Relaxed structures: R-3m KLaO2(10-14) on Pnna GeAsSe(001)

4 cells of KLaO2(10-14) on 2 of GeAsSe(001), with [04-4-1] along [100]; the film is strained by −2.8% and −4.0% in the plane and +3.0% along its normal. The learned potential PET-MAD placed the film on the substrate, for up to three pairs of terminations. DFT then relaxed up to 6 Å on each side of the interface, with the rest of the substrate held and the rest of the film rigid, and the same atoms of each slab alone.

The interface (32 As, 32 Ge, 28 K, 28 La, 56 O and 32 Se atoms), relaxed in r2SCAN+rVV10:
208
Lattice="10.1823 0 0 0 10.1889 0 0 0 56" pbc="T T F"
Se 4.739 1.583 7.622
Se 9.83 1.583 7.622
Se 2.9 8.609 7.62
Se 7.992 8.609 7.62
As 2.148 4.232 7.898
As 7.239 4.232 7.898
As 0.402 5.965 7.896
As 5.493 5.965 7.896
Ge 3.823 0 9.104
Ge 8.914 0 9.104
Ge 1.03 2.556 9.296
Ge 6.122 2.556 9.296
Ge 1.521 7.64 9.298
Ge 6.612 7.64 9.298
Ge 3.821 5.096 9.501
Ge 8.912 5.096 9.501
As 2.145 0.879 10.697
As 7.237 0.879 10.697
As 0.406 9.315 10.702
As 5.497 9.315 10.702
Se 4.718 3.491 10.976
Se 9.809 3.491 10.976
Se 2.925 6.698 10.976
Se 8.016 6.698 10.976
Se 2.181 3.502 13.599
Se 7.272 3.502 13.599
Se 0.365 6.687 13.599
Se 5.456 6.687 13.599
As 4.691 0.873 13.834
As 9.783 0.873 13.834
As 2.945 9.316 13.834
As 8.037 9.316 13.834
Ge 1.273 5.094 15.085
Ge 6.364 5.094 15.085
Ge 3.595 2.547 15.26
Ge 8.687 2.547 15.26
Ge 4.041 7.642 15.26
Ge 9.133 7.642 15.26
Ge 1.273 0 15.436
Ge 6.364 0 15.436
As 4.691 4.222 16.687
As 9.783 4.222 16.687
As 2.945 5.967 16.687
As 8.037 5.967 16.687
Se 2.181 1.592 16.922
Se 7.272 1.592 16.922
Se 0.365 8.597 16.922
Se 5.456 8.597 16.922
Se 4.726 1.592 19.521
Se 9.818 1.592 19.521
Se 2.91 8.597 19.521
Se 8.002 8.597 19.521
As 2.146 4.222 19.756
As 7.237 4.222 19.756
As 0.4 5.967 19.756
As 5.491 5.967 19.756
Ge 3.818 0 21.006
Ge 8.909 0 21.006
Ge 1.05 2.547 21.182
Ge 6.141 2.547 21.182
Ge 1.496 7.642 21.182
Ge 6.587 7.642 21.182
Ge 3.818 5.094 21.358
Ge 8.909 5.094 21.358
As 2.146 0.873 22.608
As 7.237 0.873 22.608
As 0.4 9.316 22.608
As 5.491 9.316 22.608
Se 4.726 3.502 22.843
Se 9.818 3.502 22.843
Se 2.91 6.687 22.843
Se 8.002 6.687 22.843
Se 2.167 3.505 25.497
Se 7.273 3.497 25.505
Se 0.394 6.742 25.524
Se 5.469 6.716 25.49
As 4.689 0.887 25.727
As 9.794 0.895 25.732
As 2.933 9.327 25.739
As 8.043 9.334 25.723
Ge 1.273 5.107 26.975
Ge 6.37 5.112 26.971
Ge 4.036 7.646 27.141
Ge 3.6 2.563 27.153
Ge 8.705 2.566 27.158
Ge 9.128 7.673 27.173
Ge 6.373 0.022 27.32
Ge 1.267 0.018 27.354
As 4.713 4.227 28.579
As 9.785 4.251 28.578
As 2.955 5.968 28.565
As 8.023 5.994 28.584
Se 7.344 1.555 28.84
Se 5.39 8.668 28.819
Se 2.283 1.539 28.851
Se 0.232 8.726 28.878
K 3.794 0.081 31.615
La 8.903 0.065 31.837
O 1.051 0.289 31.766
K 6.299 2.661 31.812
O 3.58 2.825 31.773
O 6.155 5.356 31.834
K 1.263 7.729 31.84
O 8.721 7.921 31.82
La 1.253 2.623 31.892
La 3.828 5.15 31.937
K 8.875 5.201 31.896
La 6.399 7.673 31.919
O 9.022 2.483 32.134
O 3.974 7.563 32.143
O 6.491 10.105 32.121
O 1.408 5.031 32.165
O 8.775 0.196 34.224
O 1.138 2.736 34.258
O 3.695 5.282 34.287
O 6.244 7.832 34.276
K 1.297 0.04 34.547
La 6.368 0.059 34.538
K 3.83 2.567 34.573
La 8.913 2.589 34.556
La 1.283 5.143 34.578
K 6.382 5.137 34.62
La 3.83 7.708 34.561
K 8.942 7.705 34.595
O 6.535 2.433 34.832
O 9.087 4.978 34.834
O 1.455 7.525 34.835
O 3.996 10.072 34.844
O 6.276 0.149 37.052
O 8.821 2.696 37.052
O 1.184 5.244 37.052
O 3.73 7.791 37.052
K 1.34 2.546 37.301
La 6.431 2.541 37.298
K 3.886 5.093 37.301
La 8.977 5.088 37.298
La 1.34 7.635 37.298
K 6.431 7.64 37.301
La 3.886 10.182 37.298
K 8.977 10.187 37.301
O 4.039 2.39 37.543
O 6.584 4.937 37.543
O 9.13 7.484 37.543
O 1.493 10.031 37.543
O 3.763 0.116 39.766
O 6.308 2.664 39.766
O 8.854 5.211 39.766
O 1.217 7.758 39.766
La 3.919 2.508 40.013
K 9.009 2.513 40.015
K 1.373 5.06 40.015
La 6.464 5.055 40.013
K 3.918 7.607 40.015
La 9.01 7.602 40.013
La 1.373 10.15 40.013
K 6.464 10.154 40.015
O 1.526 2.357 40.258
O 4.071 4.904 40.258
O 6.617 7.452 40.258
O 9.162 9.999 40.258
O 1.25 0.084 42.481
O 3.795 2.631 42.481
O 6.341 5.178 42.481
O 8.887 7.725 42.481
La 1.405 2.475 42.727
K 6.497 2.48 42.73
La 3.951 5.022 42.727
K 9.042 5.027 42.73
K 1.405 7.574 42.73
La 6.497 7.57 42.727
K 3.951 10.122 42.73
La 9.042 10.117 42.727
O 9.195 2.325 42.972
O 1.558 4.872 42.972
O 4.104 7.419 42.972
O 6.649 9.966 42.972
O 8.947 0.027 45.169
O 1.31 2.574 45.169
O 3.856 5.121 45.169
O 6.402 7.668 45.169
K 4.011 2.424 45.428
K 6.557 4.971 45.428
K 9.102 7.518 45.428
K 1.466 10.066 45.428
La 9.123 2.392 45.479
La 1.487 4.939 45.479
La 4.032 7.486 45.479
La 6.578 10.034 45.479
O 6.716 2.26 45.736
O 9.261 4.807 45.736
O 1.625 7.354 45.736
O 4.17 9.901 45.736
O 8.988 2.535 47.877
O 1.351 5.082 47.877
O 3.897 7.63 47.877
O 6.442 10.177 47.877
La 6.549 2.425 48.095
La 9.095 4.972 48.095
La 1.458 7.519 48.095
La 4.003 10.066 48.095
O 4.237 2.189 48.18
O 6.782 4.736 48.18
O 9.328 7.284 48.18
O 1.691 9.831 48.18
K 1.525 2.368 48.338
K 4.07 4.915 48.338
K 6.616 7.463 48.338
K 9.161 10.01 48.338

The strained slab of R-3m KLaO2(10-14) alone (28 K, 28 La and 56 O atoms), relaxed in r2SCAN+rVV10:
112
Lattice="10.1823 0 0 0 10.1889 0 0 0 30.24" pbc="T T F"
K 3.831 0.056 6.85
O 1.108 0.235 6.947
K 6.377 2.604 6.854
O 3.654 2.782 6.947
K 8.922 5.151 6.855
O 6.199 5.33 6.947
K 1.285 7.698 6.855
O 8.745 7.877 6.947
La 8.973 0.006 7.044
La 1.336 2.553 7.044
La 3.882 5.101 7.044
La 6.427 7.648 7.043
O 9.09 2.435 7.237
O 1.453 4.982 7.237
O 3.999 7.53 7.237
O 6.545 10.077 7.237
O 8.816 0.162 9.383
O 1.179 2.709 9.383
O 3.725 5.257 9.383
O 6.27 7.804 9.383
K 1.331 0.011 9.714
La 6.4 0.032 9.662
K 3.876 2.558 9.714
La 8.946 2.578 9.663
La 1.31 5.126 9.663
K 6.421 5.105 9.714
La 3.855 7.673 9.662
K 8.967 7.652 9.715
O 6.578 2.4 9.944
O 9.123 4.947 9.944
O 1.486 7.495 9.944
O 4.032 10.042 9.945
O 6.32 0.109 12.164
O 8.865 2.656 12.164
O 1.228 5.203 12.164
O 3.774 7.751 12.164
K 1.384 2.505 12.412
La 6.475 2.501 12.41
La 9.021 5.048 12.41
K 3.93 5.053 12.412
La 1.384 7.595 12.41
K 6.475 7.6 12.412
La 3.93 10.142 12.41
K 9.021 10.147 12.412
O 4.082 2.35 12.655
O 6.628 4.897 12.655
O 9.174 7.444 12.655
O 1.537 9.991 12.655
O 3.807 0.076 14.878
O 6.352 2.624 14.878
O 8.898 5.171 14.878
O 1.261 7.718 14.878
La 3.962 2.468 15.124
K 9.053 2.473 15.127
K 1.417 5.02 15.127
La 6.508 5.015 15.124
K 3.962 7.567 15.127
La 9.053 7.562 15.124
La 1.417 10.11 15.124
K 6.508 10.114 15.127
O 1.569 2.317 15.37
O 4.115 4.864 15.37
O 6.661 7.411 15.37
O 9.206 9.959 15.37
O 1.294 0.044 17.593
O 3.839 2.591 17.593
O 6.385 5.138 17.593
O 8.93 7.685 17.593
La 1.449 2.435 17.839
K 6.54 2.44 17.841
La 3.995 4.982 17.839
K 9.086 4.987 17.841
K 1.449 7.534 17.841
La 6.541 7.53 17.839
K 3.995 10.082 17.841
La 9.086 10.077 17.839
O 9.239 2.284 18.084
O 1.602 4.832 18.084
O 4.148 7.379 18.084
O 6.693 9.926 18.084
O 1.354 2.534 20.28
O 3.9 5.081 20.28
O 6.446 7.628 20.28
O 8.991 10.176 20.28
K 4.055 2.384 20.54
K 6.601 4.931 20.54
K 9.146 7.478 20.54
K 1.51 10.025 20.54
La 9.167 2.352 20.591
La 1.53 4.899 20.591
La 4.076 7.446 20.591
La 6.622 9.993 20.591
O 6.76 2.22 20.848
O 9.305 4.767 20.848
O 1.669 7.314 20.848
O 4.214 9.861 20.848
O 9.032 2.495 22.989
O 1.395 5.042 22.989
O 3.941 7.589 22.989
O 6.486 10.137 22.989
La 6.593 2.385 23.207
La 9.138 4.932 23.207
La 1.502 7.479 23.207
La 4.047 10.026 23.207
O 4.281 2.149 23.292
O 6.826 4.696 23.292
O 9.372 7.244 23.292
O 1.735 9.791 23.292
K 1.569 2.328 23.45
K 4.114 4.875 23.45
K 6.66 7.422 23.45
K 9.205 9.97 23.45
